Relaxed structures from a DFT study of one Cr atom on free-standing monolayer 1H-MoSe2 with one Se vacancy in the upper face

They can include metastable forms and reference structures, such as a clean host or a free molecule. Learned potentials proposed many of the starting structures, and made any amorphous part.

A slab (CrMo27Se53, net moment 2 μB), relaxed in r2SCAN+rVV10:
81
Lattice="14.8664 8.5831 0 -14.8664 8.5831 0 0 0 17" pbc="T T F"
Se -0.015 0.019 6.654
Se -1.685 2.86 6.75
Se 1.633 2.934 6.693
Se -11.542 8.579 6.699
Se 11.527 8.604 6.733
Se -1.69 14.302 6.722
Se 1.613 14.319 6.746
Se -4.979 2.874 6.805
Se 4.935 2.88 6.78
Se -6.627 5.731 6.812
Se -3.33 5.725 6.809
Se 6.575 5.743 6.798
Se 9.868 5.729 6.781
Se -0.032 5.753 6.787
Se 3.282 5.753 6.793
Se -8.274 8.595 6.795
Se -4.977 8.589 6.816
Se -1.68 8.6 6.81
Se 1.625 8.609 6.809
Se 4.927 8.609 6.816
Se 8.231 8.604 6.803
Se -6.634 11.451 6.798
Se -3.331 11.451 6.8
Se -0.027 11.461 6.801
Se 3.269 11.466 6.808
Se 6.583 11.458 6.813
Se 4.938 14.31 6.789
Mo 1.643 0.992 8.274
Mo -0.082 15.331 8.338
Mo -0.022 3.807 8.401
Mo 3.267 3.824 8.424
Mo 6.579 3.83 8.45
Mo -11.61 6.706 8.404
Mo 11.553 6.698 8.401
Mo -9.952 9.55 8.426
Mo 9.909 9.543 8.448
Mo 13.231 9.477 8.35
Mo -1.678 12.435 8.442
Mo 1.609 12.44 8.449
Mo -3.313 3.802 8.452
Mo -8.289 6.691 8.456
Mo -4.976 6.679 8.473
Mo -1.678 6.685 8.461
Mo 1.624 6.69 8.453
Mo 4.926 6.693 8.463
Mo 8.233 6.692 8.452
Mo -6.636 9.549 8.464
Mo -3.328 9.554 8.469
Mo -0.03 9.558 8.466
Mo 3.271 9.564 8.472
Mo 6.586 9.554 8.471
Mo -4.982 12.412 8.45
Mo 4.924 12.417 8.463
Mo 8.237 12.408 8.47
Se 1.584 2.798 10.047
Se -11.688 8.607 10.047
Se -1.612 2.765 10.058
Se 4.913 2.87 10.088
Se -6.64 5.736 10.124
Se -3.314 5.707 10.12
Se -0.025 5.7 10.091
Se 3.268 5.716 10.105
Se 6.584 5.735 10.113
Se -9.971 5.758 10.094
Se 9.908 5.75 10.087
Se -8.312 8.603 10.106
Se -4.982 8.596 10.125
Se -1.677 8.594 10.124
Se 1.62 8.595 10.122
Se 4.927 8.601 10.125
Se 8.257 8.595 10.115
Se 11.628 8.574 10.071
Se 9.904 11.443 10.115
Se -6.635 11.464 10.113
Se -3.323 11.48 10.112
Se -0.033 11.482 10.11
Se 3.257 11.488 10.12
Se 6.577 11.464 10.126
Se -1.657 14.402 10.07
Se 1.554 14.432 10.057
Cr -14.646 8.675 10.346

A slab (CrMo27Se53, net moment 4 μB), relaxed in r2SCAN+rVV10:
81
Lattice="14.8664 8.5831 0 -14.8664 8.5831 0 0 0 17" pbc="T T F"
Cr -0.006 15.216 6.008
Se -0.011 0.067 7.467
Se 1.736 14.24 7.521
Se -1.731 14.251 7.538
Se -1.682 2.895 7.574
Se 1.671 2.863 7.599
Se -9.875 5.721 7.638
Se 0 5.731 7.646
Se 9.877 5.722 7.641
Se -11.56 8.615 7.592
Se 11.543 8.609 7.58
Se 0 11.415 7.626
Se 3.325 11.412 7.647
Se -4.966 2.873 7.654
Se 4.959 2.868 7.664
Se -6.599 5.726 7.671
Se -3.313 5.731 7.663
Se 3.307 5.716 7.669
Se 6.596 5.719 7.677
Se -8.255 8.59 7.665
Se -4.964 8.581 7.68
Se -1.661 8.576 7.664
Se 1.659 8.571 7.663
Se 4.96 8.57 7.679
Se 8.247 8.585 7.66
Se -6.615 11.443 7.675
Se -3.323 11.42 7.651
Se 6.613 11.439 7.668
Mo 0.038 15.28 9.102
Mo 1.571 0.922 9.19
Mo -1.597 0.979 9.162
Mo -11.573 6.7 9.239
Mo 11.57 6.706 9.242
Mo -6.606 3.818 9.325
Mo -3.293 3.807 9.3
Mo -0.005 3.783 9.258
Mo 3.289 3.794 9.31
Mo 6.602 3.814 9.333
Mo -8.259 6.681 9.319
Mo -4.954 6.673 9.336
Mo -1.652 6.668 9.317
Mo 1.649 6.664 9.319
Mo 4.949 6.666 9.339
Mo 8.257 6.679 9.32
Mo -9.933 9.538 9.301
Mo -6.615 9.539 9.336
Mo -3.305 9.537 9.328
Mo 0.001 9.534 9.307
Mo 3.304 9.531 9.326
Mo 6.611 9.535 9.331
Mo 9.924 9.541 9.289
Mo -4.95 12.407 9.313
Mo -1.641 12.394 9.267
Mo 1.649 12.394 9.265
Mo 4.951 12.402 9.307
Se -1.57 14.405 10.841
Se -1.599 2.777 10.92
Se 1.583 2.757 10.917
Se -9.952 5.748 10.942
Se 9.955 5.753 10.947
Se -11.685 8.58 10.902
Se 11.682 8.603 10.885
Se 0.003 11.469 10.941
Se 1.596 14.393 10.86
Se -4.937 2.849 10.964
Se -6.614 5.722 10.988
Se -3.29 5.698 10.979
Se -0.002 5.675 10.951
Se 3.284 5.692 10.983
Se 6.613 5.722 10.991
Se -8.292 8.586 10.979
Se -4.955 8.586 10.992
Se -1.644 8.579 10.976
Se 1.644 8.577 10.976
Se 4.954 8.582 10.991
Se 8.29 8.589 10.975
Se -9.933 11.428 10.976
Se -6.599 11.455 10.986
Se -3.278 11.474 10.962
Se 3.282 11.467 10.959
Se 6.599 11.453 10.979

A slab (CrMo27Se53, net moment 4 μB), relaxed in r2SCAN+rVV10:
81
Lattice="14.8664 8.5831 0 -14.8664 8.5831 0 0 0 17" pbc="T T F"
Cr 0.003 1.936 5.981
Se -0.022 17.1 7.5
Se -1.718 2.915 7.56
Se 1.703 2.854 7.61
Se 0.002 5.754 7.648
Se -11.564 8.587 7.615
Se 11.534 8.576 7.595
Se 1.676 14.247 7.588
Se -1.657 14.27 7.615
Se -6.615 5.732 7.693
Se 3.322 5.732 7.684
Se 6.612 5.721 7.703
Se -3.33 5.757 7.673
Se -8.267 8.59 7.694
Se -4.97 8.597 7.705
Se -1.661 8.595 7.69
Se 1.66 8.587 7.69
Se 4.964 8.579 7.705
Se 8.254 8.58 7.686
Se -9.888 11.446 7.686
Se -6.608 11.444 7.704
Se -3.311 11.438 7.688
Se 0.001 11.429 7.676
Se 3.314 11.424 7.684
Se 6.604 11.437 7.693
Se 9.878 11.452 7.667
Se -4.962 14.296 7.675
Se 4.969 14.293 7.668
Mo -1.61 0.974 9.152
Mo -0.009 3.801 9.249
Mo -13.302 9.458 9.205
Mo 0.063 15.269 9.179
Mo -6.614 3.818 9.344
Mo -3.319 3.825 9.302
Mo 3.312 3.807 9.322
Mo -8.273 6.679 9.344
Mo -1.656 6.673 9.327
Mo 1.653 6.667 9.332
Mo 8.273 6.678 9.348
Mo -9.948 9.536 9.328
Mo 0.002 9.534 9.344
Mo 9.933 9.541 9.31
Mo -1.643 12.404 9.32
Mo 1.655 12.402 9.319
Mo 4.951 12.396 9.342
Mo -3.277 15.272 9.284
Mo 3.276 15.26 9.277
Mo -4.965 6.684 9.353
Mo 4.957 6.671 9.36
Mo -6.623 9.541 9.364
Mo -3.308 9.544 9.357
Mo 3.307 9.533 9.356
Mo 6.617 9.535 9.358
Mo -8.258 12.396 9.36
Mo -4.949 12.403 9.351
Se -1.609 2.79 10.897
Se 1.582 2.757 10.896
Se -11.703 8.568 10.932
Se 11.7 8.609 10.902
Se -1.567 14.396 10.911
Se 1.613 14.377 10.941
Se 4.931 2.849 11
Se -4.936 2.857 10.979
Se -6.621 5.725 11.007
Se -3.299 5.703 10.989
Se -0.004 5.671 10.954
Se 3.29 5.695 11
Se 6.62 5.725 11.015
Se -8.304 8.585 11.004
Se -4.963 8.588 11.017
Se -1.649 8.572 11
Se 1.648 8.569 11.003
Se 4.962 8.581 11.017
Se 8.303 8.59 10.998
Se -6.603 11.452 11.019
Se -3.283 11.468 11.005
Se 0.004 11.46 10.987
Se 3.291 11.459 11
Se 6.605 11.45 11.008
Se -4.906 14.332 10.983
Se 4.912 14.323 10.975

A slab (CrMo27Se53, net moment 4 μB), relaxed in r2SCAN+rVV10:
81
Lattice="14.8664 8.5831 0 -14.8664 8.5831 0 0 0 17" pbc="T T F"
Cr 1.674 16.193 5.985
Se 14.797 8.595 7.498
Se -1.69 2.906 7.59
Se 1.654 2.858 7.614
Se -9.882 5.709 7.648
Se -11.545 8.631 7.611
Se 11.53 8.599 7.617
Se 1.673 14.221 7.562
Se -1.677 14.286 7.593
Se -4.969 2.87 7.676
Se 4.968 2.881 7.683
Se -6.6 5.728 7.688
Se -3.316 5.74 7.683
Se -0.004 5.739 7.666
Se 3.305 5.713 7.691
Se 6.606 5.723 7.701
Se 9.899 5.723 7.673
Se -8.241 8.594 7.681
Se -4.955 8.592 7.702
Se -1.66 8.585 7.691
Se 1.655 8.572 7.691
Se 4.959 8.566 7.703
Se 8.25 8.582 7.687
Se -6.606 11.45 7.7
Se -3.309 11.442 7.683
Se -0.01 11.414 7.665
Se 3.32 11.405 7.674
Se 6.613 11.432 7.689
Mo 0.041 15.282 9.148
Mo 1.539 0.918 9.205
Mo -1.61 0.999 9.184
Mo 3.289 15.26 9.25
Mo -6.609 3.819 9.343
Mo -3.299 3.815 9.318
Mo -0.013 3.79 9.275
Mo 3.284 3.784 9.326
Mo -8.266 6.682 9.331
Mo -1.656 6.673 9.34
Mo 1.647 6.662 9.342
Mo 8.266 6.68 9.348
Mo 11.584 6.697 9.283
Mo -9.913 9.549 9.319
Mo 0 9.531 9.342
Mo 9.919 9.544 9.32
Mo -4.948 12.41 9.344
Mo -1.638 12.416 9.307
Mo 1.651 12.381 9.303
Mo 4.951 12.397 9.326
Mo 6.605 3.818 9.356
Mo -4.957 6.681 9.354
Mo 4.951 6.661 9.361
Mo -6.61 9.542 9.356
Mo -3.301 9.547 9.354
Mo 3.305 9.525 9.352
Mo 6.61 9.531 9.356
Se 1.569 2.748 10.932
Se -1.609 2.791 10.942
Se -11.687 8.577 10.895
Se 11.68 8.612 10.914
Se -1.562 14.411 10.898
Se 1.613 14.379 10.9
Se -4.941 2.858 10.987
Se -6.62 5.728 11.002
Se -3.297 5.705 10.999
Se -0.006 5.676 10.973
Se 3.282 5.682 11.001
Se 6.616 5.723 11.016
Se 9.957 5.752 10.981
Se -8.289 8.587 10.997
Se -4.954 8.591 11.014
Se -1.648 8.579 11.005
Se 1.647 8.571 11.005
Se 4.955 8.575 11.015
Se 8.288 8.589 11.004
Se -9.933 11.429 10.997
Se -6.599 11.455 11.011
Se -3.277 11.479 10.994
Se 0.004 11.464 10.978
Se 3.289 11.458 10.988
Se 6.599 11.452 11
Se 4.911 14.329 10.954

A slab (CrMo27Se53, net moment 2 μB), relaxed in r2SCAN+rVV10:
81
Lattice="14.8664 8.5831 0 -14.8664 8.5831 0 0 0 17" pbc="T T F"
Se 1.66 2.849 6.745
Se -1.661 2.909 6.699
Se -11.57 8.597 6.745
Se 11.542 8.581 6.723
Se 14.857 8.579 6.655
Se -1.666 14.29 6.722
Se 1.689 14.274 6.699
Se -4.957 2.864 6.787
Se 4.952 2.86 6.807
Se -9.892 5.718 6.781
Se -6.603 5.728 6.801
Se -3.31 5.739 6.792
Se 0.005 5.742 6.781
Se 3.307 5.714 6.806
Se 6.605 5.719 6.814
Se 9.903 5.718 6.791
Se -8.265 8.592 6.806
Se -4.96 8.593 6.814
Se -1.655 8.594 6.801
Se 1.659 8.585 6.801
Se 4.961 8.575 6.814
Se 8.261 8.584 6.802
Se -6.612 11.445 6.814
Se -3.303 11.447 6.802
Se 0.001 11.442 6.787
Se 3.314 11.432 6.792
Se 6.615 11.437 6.801
Mo -1.623 0.99 8.3
Mo 0.045 15.266 8.3
Mo 1.577 0.912 8.358
Mo -3.289 3.812 8.428
Mo -0.006 3.797 8.399
Mo -1.651 6.679 8.448
Mo 11.587 6.691 8.406
Mo 9.936 9.539 8.437
Mo -1.638 12.419 8.437
Mo 1.657 12.413 8.428
Mo 4.958 12.398 8.448
Mo 3.284 15.264 8.399
Mo -6.602 3.817 8.455
Mo 3.284 3.792 8.452
Mo 6.602 3.812 8.472
Mo -8.261 6.68 8.455
Mo -4.954 6.679 8.463
Mo 1.653 6.673 8.455
Mo 4.953 6.667 8.472
Mo 8.266 6.679 8.461
Mo -9.941 9.532 8.452
Mo -6.617 9.541 8.472
Mo -3.301 9.547 8.467
Mo 0.004 9.541 8.455
Mo 3.306 9.538 8.463
Mo 6.617 9.536 8.467
Mo -4.95 12.404 8.461
Se -1.605 2.803 10.056
Se 1.581 2.774 10.064
Se 4.933 2.849 10.117
Se -4.934 2.86 10.096
Se -9.938 5.737 10.086
Se -6.61 5.724 10.116
Se -3.292 5.707 10.105
Se -0.001 5.693 10.086
Se 3.288 5.699 10.117
Se 6.614 5.723 10.126
Se 9.948 5.744 10.095
Se -11.675 8.567 10.064
Se -8.288 8.582 10.117
Se -4.955 8.587 10.124
Se -1.645 8.583 10.115
Se 1.651 8.582 10.116
Se 4.959 8.583 10.124
Se 8.292 8.59 10.113
Se 11.683 8.598 10.053
Se -6.604 11.451 10.126
Se -3.282 11.471 10.113
Se 0.009 11.465 10.096
Se 3.296 11.463 10.105
Se 6.61 11.451 10.115
Se -1.58 14.404 10.053
Se 1.624 14.376 10.056
Cr 14.632 8.448 10.345

A slab (CrMo27Se53), relaxed in r2SCAN+rVV10:
81
Lattice="14.8664 8.5831 0 -14.8664 8.5831 0 0 0 17" pbc="T T F"
Se 1.958 14.103 6.643
Se 0.205 16.983 6.673
Se -1.742 3.112 6.83
Se 1.586 2.825 6.916
Se -9.78 5.695 6.894
Se 9.761 5.695 6.873
Se -3.349 5.897 6.926
Se -11.497 8.588 6.856
Se -8.253 8.621 6.949
Se 1.651 8.588 6.947
Se 11.506 8.642 6.902
Se 0.012 11.448 6.904
Se 3.393 11.351 6.906
Se 6.637 11.424 6.949
Se -1.664 14.363 6.877
Se -4.984 2.941 6.967
Se 4.913 2.878 6.963
Se 3.263 5.706 6.967
Se 6.551 5.727 6.983
Se -6.579 5.774 6.953
Se -0.022 5.786 6.958
Se 4.96 8.546 6.967
Se 8.236 8.598 6.968
Se -4.976 8.68 6.964
Se -1.67 8.655 6.955
Se -6.654 11.471 6.976
Se -3.314 11.509 6.952
Mo 0.458 15.013 8.311
Mo 13.412 7.925 8.437
Mo -13.232 9.396 8.449
Mo -11.48 6.631 8.484
Mo 1.741 12.347 8.518
Cr -2.17 1.622 8.569
Mo -0.058 3.846 8.573
Mo 3.228 3.782 8.605
Mo 6.557 3.824 8.636
Mo -6.623 3.862 8.615
Mo -3.373 4.043 8.604
Mo 11.28 6.591 8.581
Mo -8.229 6.706 8.598
Mo 1.632 6.7 8.616
Mo 4.909 6.659 8.639
Mo 8.22 6.681 8.635
Mo -4.969 6.788 8.625
Mo -1.683 6.758 8.613
Mo -9.937 9.535 8.594
Mo 3.32 9.51 8.61
Mo 6.596 9.528 8.631
Mo -6.637 9.581 8.631
Mo -3.314 9.622 8.621
Mo 0.008 9.58 8.594
Mo 9.857 9.589 8.619
Mo -4.992 12.445 8.621
Mo 4.989 12.382 8.579
Mo -1.613 12.456 8.556
Se -1.496 14.527 10.102
Se 1.526 2.691 10.172
Se -9.881 5.727 10.216
Se -0.022 5.749 10.248
Se -11.656 8.512 10.181
Se 11.639 8.633 10.225
Se 3.335 11.429 10.238
Se 0.037 11.511 10.213
Se 1.795 14.27 10.201
Se 4.882 2.845 10.27
Se -4.976 2.943 10.263
Se -1.726 3.078 10.327
Se 3.238 5.683 10.281
Se 6.555 5.726 10.297
Se -6.609 5.777 10.275
Se -3.339 5.881 10.307
Se -8.298 8.602 10.272
Se 1.639 8.606 10.27
Se 4.941 8.569 10.292
Se 8.254 8.607 10.298
Se -4.969 8.681 10.292
Se -1.648 8.664 10.269
Se -6.641 11.472 10.289
Se 6.604 11.458 10.27
Se -3.261 11.554 10.252
Se 9.82 5.711 10.357

A slab (CrMo27Se53, net moment 2 μB), relaxed in r2SCAN+rVV10:
81
Lattice="14.8664 8.5831 0 -14.8664 8.5831 0 0 0 17" pbc="T T F"
Se -1.704 3.062 6.731
Se -1.715 14.231 6.837
Se 1.743 14.231 6.765
Se -4.997 2.909 6.877
Se 1.636 2.868 6.883
Se -9.909 5.733 6.913
Se 3.305 5.729 6.925
Se 6.611 5.73 6.949
Se 9.904 5.725 6.933
Se -6.636 5.763 6.912
Se -3.353 5.822 6.884
Se -0.004 5.784 6.898
Se -11.6 8.597 6.899
Se -8.29 8.614 6.935
Se -4.995 8.63 6.936
Se -1.679 8.618 6.914
Se 1.653 8.591 6.911
Se 4.964 8.57 6.925
Se 8.252 8.598 6.916
Se 11.518 8.59 6.866
Se -3.328 11.445 6.939
Se -0.011 11.431 6.908
Se 3.337 11.404 6.884
Se 6.6 11.445 6.907
Se 4.933 2.87 6.952
Se -6.629 11.465 6.95
Se 14.696 8.618 7.174
Cr -1.933 1.345 8.325
Mo 0.05 15.007 8.429
Mo -3.342 3.906 8.51
Mo -0.03 3.85 8.512
Mo 9.906 9.591 8.537
Mo 1.694 12.365 8.525
Mo 3.264 15.25 8.539
Mo 1.647 0.991 8.565
Mo -6.63 3.846 8.559
Mo 3.259 3.828 8.581
Mo 6.591 3.828 8.609
Mo -8.279 6.699 8.58
Mo -4.989 6.719 8.579
Mo -1.679 6.713 8.558
Mo 1.652 6.696 8.571
Mo 4.951 6.68 8.596
Mo 8.277 6.701 8.595
Mo -9.958 9.53 8.59
Mo -0.006 9.536 8.568
Mo 3.312 9.531 8.573
Mo 6.607 9.546 8.58
Mo -6.641 9.562 8.607
Mo -3.325 9.553 8.596
Mo -4.967 12.413 8.606
Mo -1.658 12.399 8.577
Mo 4.95 12.392 8.559
Mo -3.281 15.227 8.571
Mo 14.183 8.422 9.672
Se -1.676 2.883 10.14
Se 1.563 2.839 10.23
Se -4.957 2.914 10.192
Se 4.908 2.865 10.244
Se -6.634 5.743 10.234
Se -0.022 5.733 10.198
Se 3.28 5.726 10.246
Se -3.327 5.759 10.219
Se -11.668 8.557 10.239
Se -1.658 8.596 10.237
Se 1.648 8.59 10.232
Se 4.958 8.591 10.244
Se 8.288 8.626 10.231
Se 11.657 8.634 10.161
Se 0.025 11.444 10.205
Se 3.311 11.437 10.224
Se 6.6 11.463 10.227
Se 1.656 14.269 10.194
Se 4.922 14.312 10.208
Se 6.611 5.745 10.256
Se 9.929 5.747 10.254
Se -8.306 8.593 10.255
Se -4.983 8.605 10.255
Se -6.626 11.464 10.27
Se -3.303 11.458 10.254
Se -1.602 14.346 10.263

A slab (CrMo27Se53, net moment 2 μB), relaxed in r2SCAN+rVV10:
81
Lattice="14.8664 8.5831 0 -14.8664 8.5831 0 0 0 17" pbc="T T F"
Se -1.658 2.845 6.747
Se 1.663 2.907 6.7
Se -14.855 8.576 6.657
Se -11.54 8.577 6.724
Se 11.573 8.594 6.747
Se -1.687 14.271 6.7
Se 1.668 14.287 6.724
Se -4.95 2.857 6.808
Se -9.901 5.715 6.793
Se -6.603 5.716 6.815
Se -3.305 5.71 6.807
Se -0.003 5.739 6.782
Se 3.312 5.736 6.793
Se 6.605 5.725 6.802
Se 9.894 5.715 6.782
Se -8.259 8.581 6.803
Se -4.959 8.572 6.815
Se -1.657 8.582 6.802
Se 1.657 8.591 6.801
Se 4.962 8.591 6.815
Se 8.268 8.589 6.807
Se -9.907 11.444 6.789
Se -6.613 11.434 6.801
Se -3.313 11.429 6.792
Se 0.001 11.439 6.789
Se 3.304 11.444 6.803
Se 6.614 11.442 6.815
Mo 1.626 0.988 8.302
Mo -0.043 15.263 8.302
Mo -1.575 0.908 8.36
Mo 0.008 3.794 8.4
Mo 3.291 3.81 8.429
Mo -11.585 6.688 8.408
Mo 1.653 6.676 8.449
Mo -9.933 9.536 8.438
Mo -4.956 12.395 8.449
Mo -1.655 12.41 8.429
Mo 1.64 12.416 8.438
Mo -3.282 15.261 8.4
Mo -6.6 3.809 8.473
Mo -3.282 3.789 8.453
Mo 6.604 3.814 8.456
Mo -8.264 6.676 8.462
Mo -4.951 6.664 8.473
Mo -1.651 6.67 8.456
Mo 4.956 6.676 8.464
Mo 8.263 6.676 8.456
Mo -6.615 9.533 8.468
Mo -3.305 9.535 8.464
Mo -0.002 9.538 8.456
Mo 3.303 9.544 8.468
Mo 6.619 9.538 8.473
Mo 9.943 9.529 8.453
Mo 4.952 12.401 8.462
Se -4.931 2.846 10.118
Se -1.579 2.771 10.065
Se 1.608 2.8 10.057
Se 4.936 2.857 10.097
Se -9.946 5.741 10.097
Se -6.612 5.72 10.128
Se -3.286 5.696 10.118
Se 0.003 5.69 10.088
Se 3.294 5.705 10.106
Se 6.612 5.721 10.117
Se -11.681 8.595 10.055
Se -8.29 8.587 10.114
Se -4.957 8.58 10.125
Se -1.649 8.579 10.117
Se 1.647 8.58 10.116
Se 4.957 8.584 10.125
Se 8.29 8.579 10.118
Se 11.676 8.563 10.065
Se -6.608 11.448 10.116
Se 6.606 11.448 10.128
Se -3.294 11.46 10.106
Se -0.007 11.462 10.097
Se 3.284 11.467 10.114
Se -4.927 14.317 10.087
Se -1.622 14.373 10.057
Se 1.582 14.4 10.055
Cr 0.241 17.025 10.343

A slab (CrMo27Se53), relaxed in r2SCAN+rVV10:
81
Lattice="14.8664 8.5831 0 -14.8664 8.5831 0 0 0 17" pbc="T T F"
Se -1.562 3.361 6.599
Se 11.175 8.256 6.599
Se -14.864 8.582 6.847
Se -4.967 2.868 6.911
Se 1.709 2.873 6.972
Se -9.918 5.727 7.025
Se -6.615 5.745 7.012
Se -3.321 5.834 6.984
Se 0.069 5.825 7.035
Se 8.154 8.543 6.984
Se -11.54 8.604 6.971
Se 6.584 11.44 7.012
Se -5.01 14.195 7.035
Se -1.633 14.251 6.972
Se 1.645 14.276 6.971
Cr -2.105 1.216 7.145
Se 3.321 5.734 7.065
Se 6.583 5.697 7.059
Se -8.254 8.589 7.052
Se -4.961 8.61 7.067
Se -1.642 8.618 7.059
Se 1.666 8.607 7.076
Se 4.93 8.575 7.067
Se -9.895 11.443 7.059
Se -6.621 11.421 7.076
Se -3.305 11.424 7.065
Se 0.009 11.431 7.059
Se 3.302 11.438 7.052
Mo -3.261 3.838 8.518
Mo 9.913 9.489 8.518
Mo 1.616 0.944 8.576
Mo -6.594 3.808 8.626
Mo 0.027 3.824 8.593
Mo -11.608 6.703 8.641
Mo -3.297 15.232 8.593
Mo -0.009 15.296 8.576
Mo 3.307 3.805 8.698
Mo -8.266 6.674 8.689
Mo -4.962 6.681 8.689
Mo -1.645 6.693 8.682
Mo 1.683 6.701 8.731
Mo 4.959 6.67 8.732
Mo 8.248 6.661 8.682
Mo -9.925 9.528 8.696
Mo -6.62 9.527 8.735
Mo -3.297 9.537 8.732
Mo 0.008 9.544 8.734
Mo 6.6 9.541 8.688
Mo 3.306 9.553 8.735
Mo -8.261 12.388 8.734
Mo -4.961 12.358 8.731
Mo -1.642 12.4 8.698
Mo 1.653 12.416 8.696
Mo 4.954 12.406 8.689
Mo -1.208 0.698 9.016
Se -4.874 2.815 10.183
Se -1.604 2.837 10.265
Se 1.589 2.789 10.281
Se -9.954 5.747 10.322
Se -6.604 5.684 10.326
Se -3.293 5.656 10.286
Se 0.008 5.685 10.317
Se -11.677 8.588 10.301
Se 8.322 8.607 10.286
Se 11.607 8.554 10.265
Se 6.642 11.461 10.326
Se -4.919 14.318 10.317
Se -1.621 14.397 10.281
Se 1.59 14.403 10.301
Se 3.307 5.698 10.387
Se 6.626 5.727 10.38
Se -8.29 8.559 10.37
Se -4.955 8.56 10.379
Se -1.646 8.566 10.38
Se 1.661 8.596 10.401
Se 4.976 8.596 10.379
Se -9.929 11.423 10.371
Se -6.614 11.431 10.401
Se -3.28 11.454 10.387
Se 0.01 11.471 10.371
Se 3.309 11.484 10.37
